Relaxed surfaces of PrNiPbH2 (P63/mmc)

Miller indices refer to the conventional cell with roughly a = 4.5 Å, c = 8.7 Å. A slab's termination, or an adsorbate's site, needn't be the most stable one. Unless it was free, the lattice is the bulk crystal's, which may come from another functional.

A (10-12) slab (12 H, 6 Ni, 6 Pb and 6 Pr atoms), relaxed in RPBE:
30
Lattice="4.5451 0 0 0 11.7554 0 0 0 24.5238" pbc="T T F"
H 2.273 11.158 8.227
Pb 0 6.607 8.663
H 2.273 4.29 8.784
Ni 2.273 0.695 9.099
Pr 2.273 8.931 9.497
Pr 0 3.101 9.63
Ni 2.273 5.608 9.635
Pb 0 11.445 9.573
H 2.273 2.05 9.896
H 2.273 6.808 10.69
H 0 8.549 10.692
Ni 0 9.839 11.717
H 0 1.846 11.807
Pb 2.273 4.072 11.806
Pr 2.273 0.606 12.262
Pr 0 6.483 12.262
Pb 2.273 8.895 12.718
H 0 11.12 12.717
Ni 0 3.128 12.807
H 0 4.418 13.832
H 2.273 6.159 13.834
H 2.273 10.916 14.628
Ni 2.273 7.359 14.889
Pr 0 9.865 14.894
Pb 0 1.522 14.951
Pr 2.273 4.036 15.027
Ni 2.273 0.516 15.425
H 2.273 8.677 15.74
Pb 0 6.359 15.861
H 2.273 1.809 16.297

A (10-12) slab with H added as an adsorbate (25 H, 12 Ni, 12 Pb and 12 Pr atoms), relaxed in RPBE with the first 38 atoms held:
61
Lattice="9.0903 0 0 0 11.7554 0 0 0 24.5238" pbc="T T F"
H 2.273 11.158 6.977
H 6.818 11.158 6.977
Pb 0 6.607 7.413
Pb 4.545 6.607 7.413
H 2.273 4.29 7.534
H 6.818 4.29 7.534
Ni 2.273 0.695 7.849
Ni 6.818 0.695 7.849
Pr 2.273 8.931 8.247
Pr 6.818 8.931 8.247
Pb 0 11.445 8.323
Pb 4.545 11.445 8.323
Pr 0 3.101 8.38
Pr 4.545 3.101 8.38
Ni 2.273 5.608 8.385
Ni 6.818 5.608 8.385
H 2.273 2.05 8.646
H 6.818 2.05 8.646
H 2.273 6.808 9.44
H 6.818 6.808 9.44
H 0 8.549 9.442
H 4.545 8.549 9.442
Ni 0 9.839 10.467
Ni 4.545 9.839 10.467
H 0 1.846 10.557
H 4.545 1.846 10.557
Pb 2.273 4.072 10.556
Pb 6.818 4.072 10.556
Pr 2.273 0.606 11.012
Pr 6.818 0.606 11.012
Pr 0 6.483 11.012
Pr 4.545 6.483 11.012
Pb 2.273 8.895 11.468
Pb 6.818 8.895 11.468
H 0 11.12 11.467
H 4.545 11.12 11.467
Ni 0 3.128 11.557
Ni 4.545 3.128 11.557
H 6.822 6.127 12.5
H 0.003 4.382 12.606
H 4.538 4.408 12.583
H 2.233 6.166 12.602
H 6.809 10.943 13.047
H 2.284 10.974 13.288
Ni 6.822 7.311 13.582
Ni 2.259 7.38 13.648
Pr 4.589 9.889 13.674
Pr 9.022 9.896 13.71
Pb 4.667 1.542 13.787
Pb 8.931 1.547 13.795
Pr 2.309 3.996 13.768
Pr 6.826 4.091 13.76
Ni 2.254 0.62 14.005
Ni 6.767 0.141 14.339
H 6.837 8.579 14.463
H 2.263 8.698 14.493
Pb 0.011 6.36 14.62
Pb 4.536 6.378 14.603
H 2.098 1.861 14.928
H 7.24 10.716 15.221
H 6.513 0.958 15.58

A (10-12) slab with H added as an adsorbate (25 H, 12 Ni, 12 Pb and 12 Pr atoms), relaxed in RPBE with the first 38 atoms held:
61
Lattice="9.0903 0 0 0 11.7554 0 0 0 24.5238" pbc="T T F"
H 2.273 11.158 6.977
H 6.818 11.158 6.977
Pb 0 6.607 7.413
Pb 4.545 6.607 7.413
H 2.273 4.29 7.534
H 6.818 4.29 7.534
Ni 2.273 0.695 7.849
Ni 6.818 0.695 7.849
Pr 2.273 8.931 8.247
Pr 6.818 8.931 8.247
Pb 0 11.445 8.323
Pb 4.545 11.445 8.323
Pr 0 3.101 8.38
Pr 4.545 3.101 8.38
Ni 2.273 5.608 8.385
Ni 6.818 5.608 8.385
H 2.273 2.05 8.646
H 6.818 2.05 8.646
H 2.273 6.808 9.44
H 6.818 6.808 9.44
H 0 8.549 9.442
H 4.545 8.549 9.442
Ni 0 9.839 10.467
Ni 4.545 9.839 10.467
H 0 1.846 10.557
H 4.545 1.846 10.557
Pb 2.273 4.072 10.556
Pb 6.818 4.072 10.556
Pr 2.273 0.606 11.012
Pr 6.818 0.606 11.012
Pr 0 6.483 11.012
Pr 4.545 6.483 11.012
Pb 2.273 8.895 11.468
Pb 6.818 8.895 11.468
H 0 11.12 11.467
H 4.545 11.12 11.467
Ni 0 3.128 11.557
Ni 4.545 3.128 11.557
H 2.273 6.111 12.488
H 4.553 4.398 12.591
H 9.082 4.398 12.591
H 6.818 6.166 12.594
H 2.273 10.962 13.021
H 6.818 10.968 13.304
Ni 2.273 7.295 13.571
Ni 6.818 7.378 13.644
Pr 0.08 9.886 13.702
Pr 4.465 9.886 13.702
Pb 0.128 1.536 13.772
Pb 4.417 1.536 13.772
Pr 6.818 3.995 13.77
Pr 2.273 4.076 13.762
Ni 6.818 0.61 14.031
Ni 2.273 0.159 14.311
H 2.273 8.548 14.475
H 6.818 8.693 14.489
Pb 4.556 6.362 14.603
Pb 9.079 6.362 14.603
H 6.818 1.858 14.957
H 2.273 10.599 15.142
H 2.273 1.006 15.554

A (10-12) slab with CH3 added as an adsorbate (1 C, 27 H, 12 Ni, 12 Pb and 12 Pr atoms), relaxed in RPBE with the first 38 atoms held:
64
Lattice="9.0903 0 0 0 11.7554 0 0 0 24.5238" pbc="T T F"
H 2.273 11.158 6.977
H 6.818 11.158 6.977
Pb 0 6.607 7.413
Pb 4.545 6.607 7.413
H 2.273 4.29 7.534
H 6.818 4.29 7.534
Ni 2.273 0.695 7.849
Ni 6.818 0.695 7.849
Pr 2.273 8.931 8.247
Pr 6.818 8.931 8.247
Pb 0 11.445 8.323
Pb 4.545 11.445 8.323
Pr 0 3.101 8.38
Pr 4.545 3.101 8.38
Ni 2.273 5.608 8.385
Ni 6.818 5.608 8.385
H 2.273 2.05 8.646
H 6.818 2.05 8.646
H 2.273 6.808 9.44
H 6.818 6.808 9.44
H 0 8.549 9.442
H 4.545 8.549 9.442
Ni 0 9.839 10.467
Ni 4.545 9.839 10.467
H 0 1.846 10.557
H 4.545 1.846 10.557
Pb 2.273 4.072 10.556
Pb 6.818 4.072 10.556
Pr 2.273 0.606 11.012
Pr 6.818 0.606 11.012
Pr 0 6.483 11.012
Pr 4.545 6.483 11.012
Pb 2.273 8.895 11.468
Pb 6.818 8.895 11.468
H 0 11.12 11.467
H 4.545 11.12 11.467
Ni 0 3.128 11.557
Ni 4.545 3.128 11.557
H 2.276 6.11 12.531
H 4.54 4.41 12.59
H 9.081 4.394 12.595
H 6.859 6.15 12.581
H 2.323 10.9 13.27
H 6.822 10.968 13.345
Ni 2.267 7.303 13.59
Ni 6.809 7.354 13.634
Pr 4.554 9.862 13.642
Pb 0.072 1.509 13.651
Pb 4.402 1.475 13.719
Pr 2.255 4.039 13.785
Pr 6.756 3.991 13.766
Pr 0.119 9.877 13.758
Ni 6.795 0.602 14.087
Ni 2.208 0.226 14.447
H 2.346 8.596 14.441
H 6.8 8.663 14.491
Pb 9.071 6.349 14.617
Pb 4.539 6.353 14.612
H 6.935 1.863 14.992
H 2.254 1.645 15.138
H 1.177 9.865 16.086
C 1.43 10.953 16.052
H 0.603 11.497 16.534
H 2.29 11.019 16.738

A (10-12) slab with CH3 added as an adsorbate (1 C, 27 H, 12 Ni, 12 Pb and 12 Pr atoms), relaxed in RPBE with the first 38 atoms held:
64
Lattice="9.0903 0 0 0 11.7554 0 0 0 24.5238" pbc="T T F"
H 2.273 11.158 6.977
H 6.818 11.158 6.977
Pb 0 6.607 7.413
Pb 4.545 6.607 7.413
H 2.273 4.29 7.534
H 6.818 4.29 7.534
Ni 2.273 0.695 7.849
Ni 6.818 0.695 7.849
Pr 2.273 8.931 8.247
Pr 6.818 8.931 8.247
Pb 0 11.445 8.323
Pb 4.545 11.445 8.323
Pr 0 3.101 8.38
Pr 4.545 3.101 8.38
Ni 2.273 5.608 8.385
Ni 6.818 5.608 8.385
H 2.273 2.05 8.646
H 6.818 2.05 8.646
H 2.273 6.808 9.44
H 6.818 6.808 9.44
H 0 8.549 9.442
H 4.545 8.549 9.442
Ni 0 9.839 10.467
Ni 4.545 9.839 10.467
H 0 1.846 10.557
H 4.545 1.846 10.557
Pb 2.273 4.072 10.556
Pb 6.818 4.072 10.556
Pr 2.273 0.606 11.012
Pr 6.818 0.606 11.012
Pr 0 6.483 11.012
Pr 4.545 6.483 11.012
Pb 2.273 8.895 11.468
Pb 6.818 8.895 11.468
H 0 11.12 11.467
H 4.545 11.12 11.467
Ni 0 3.128 11.557
Ni 4.545 3.128 11.557
H 2.272 6.081 12.494
H 4.55 4.401 12.592
H 9.085 4.401 12.592
H 6.821 6.152 12.577
H 2.276 10.913 13.147
H 6.819 10.947 13.359
Ni 2.274 7.272 13.555
Ni 6.817 7.358 13.634
Pb 0.095 1.493 13.686
Pb 4.447 1.492 13.688
Pr 0.087 9.881 13.718
Pr 4.468 9.879 13.711
Pr 2.271 4.02 13.773
Pr 6.817 3.992 13.769
Ni 6.817 0.582 14.094
Ni 2.27 0.215 14.353
H 2.282 8.549 14.413
H 6.815 8.664 14.492
Pb 4.551 6.343 14.603
Pb 9.085 6.346 14.603
H 6.819 1.854 14.995
H 2.273 1.624 15.07
C 2.242 10.741 15.993
H 1.384 10.058 16.178
H 3.118 10.088 16.199
H 2.219 11.474 16.813

A (10-12) slab with CH3 added as an adsorbate (1 C, 27 H, 12 Ni, 12 Pb and 12 Pr atoms), relaxed in RPBE with the first 38 atoms held:
64
Lattice="9.0903 0 0 0 11.7554 0 0 0 24.5238" pbc="T T F"
H 2.273 11.158 6.977
H 6.818 11.158 6.977
Pb 0 6.607 7.413
Pb 4.545 6.607 7.413
H 2.273 4.29 7.534
H 6.818 4.29 7.534
Ni 2.273 0.695 7.849
Ni 6.818 0.695 7.849
Pr 2.273 8.931 8.247
Pr 6.818 8.931 8.247
Pb 0 11.445 8.323
Pb 4.545 11.445 8.323
Pr 0 3.101 8.38
Pr 4.545 3.101 8.38
Ni 2.273 5.608 8.385
Ni 6.818 5.608 8.385
H 2.273 2.05 8.646
H 6.818 2.05 8.646
H 2.273 6.808 9.44
H 6.818 6.808 9.44
H 0 8.549 9.442
H 4.545 8.549 9.442
Ni 0 9.839 10.467
Ni 4.545 9.839 10.467
H 0 1.846 10.557
H 4.545 1.846 10.557
Pb 2.273 4.072 10.556
Pb 6.818 4.072 10.556
Pr 2.273 0.606 11.012
Pr 6.818 0.606 11.012
Pr 0 6.483 11.012
Pr 4.545 6.483 11.012
Pb 2.273 8.895 11.468
Pb 6.818 8.895 11.468
H 0 11.12 11.467
H 4.545 11.12 11.467
Ni 0 3.128 11.557
Ni 4.545 3.128 11.557
H 4.539 4.393 12.597
H 9.088 4.393 12.597
H 2.273 6.209 12.571
H 6.819 6.196 12.614
H 2.276 10.758 13.06
H 6.821 11.024 13.264
Pr 4.561 9.918 13.628
Pr 9.082 9.919 13.629
Ni 2.274 7.39 13.653
Ni 6.819 7.406 13.66
Pr 6.812 4.031 13.767
Pr 2.268 4.129 13.766
Ni 2.277 0.295 13.905
Pb 0.126 1.629 13.897
Pb 4.428 1.63 13.898
Ni 6.821 0.658 14.005
H 2.276 8.709 14.495
H 6.821 8.724 14.514
Pb 4.557 6.408 14.616
Pb 9.082 6.41 14.618
H 6.82 1.885 14.95
H 2.292 2.764 17.936
H 2.252 4.541 18.178
C 2.251 3.567 18.682
H 1.335 3.465 19.276
H 3.125 3.498 19.341

A (10-12) slab (24 H, 12 Ni, 12 Pb and 12 Pr atoms), relaxed in RPBE with the first 38 atoms held:
60
Lattice="9.0903 0 0 0 11.7554 0 0 0 24.5238" pbc="T T F"
H 2.273 11.158 6.977
H 6.818 11.158 6.977
Pb 0 6.607 7.413
Pb 4.545 6.607 7.413
H 2.273 4.29 7.534
H 6.818 4.29 7.534
Ni 2.273 0.695 7.849
Ni 6.818 0.695 7.849
Pr 2.273 8.931 8.247
Pr 6.818 8.931 8.247
Pb 0 11.445 8.323
Pb 4.545 11.445 8.323
Pr 0 3.101 8.38
Pr 4.545 3.101 8.38
Ni 2.273 5.608 8.385
Ni 6.818 5.608 8.385
H 2.273 2.05 8.646
H 6.818 2.05 8.646
H 2.273 6.808 9.44
H 6.818 6.808 9.44
H 0 8.549 9.442
H 4.545 8.549 9.442
Ni 0 9.839 10.467
Ni 4.545 9.839 10.467
H 0 1.846 10.557
H 4.545 1.846 10.557
Pb 2.273 4.072 10.556
Pb 6.818 4.072 10.556
Pr 2.273 0.606 11.012
Pr 6.818 0.606 11.012
Pr 0 6.483 11.012
Pr 4.545 6.483 11.012
Pb 2.273 8.895 11.468
Pb 6.818 8.895 11.468
H 0 11.12 11.467
H 4.545 11.12 11.467
Ni 0 3.128 11.557
Ni 4.545 3.128 11.557
H 0.001 4.417 12.586
H 4.545 4.42 12.578
H 2.284 6.17 12.59
H 6.813 6.17 12.587
H 2.276 10.92 13.37
H 6.818 10.929 13.362
Ni 2.274 7.371 13.646
Ni 6.813 7.369 13.646
Pr 0.003 9.858 13.641
Pr 4.547 9.861 13.642
Pb 0.005 1.531 13.708
Pb 4.542 1.537 13.714
Pr 2.275 4.049 13.78
Pr 6.815 4.05 13.777
Ni 2.274 0.513 14.182
Ni 6.818 0.524 14.168
H 2.284 8.684 14.498
H 6.821 8.684 14.496
Pb 4.544 6.37 14.626
Pb 9.089 6.363 14.615
H 6.832 1.816 15.042
H 2.278 1.799 15.062
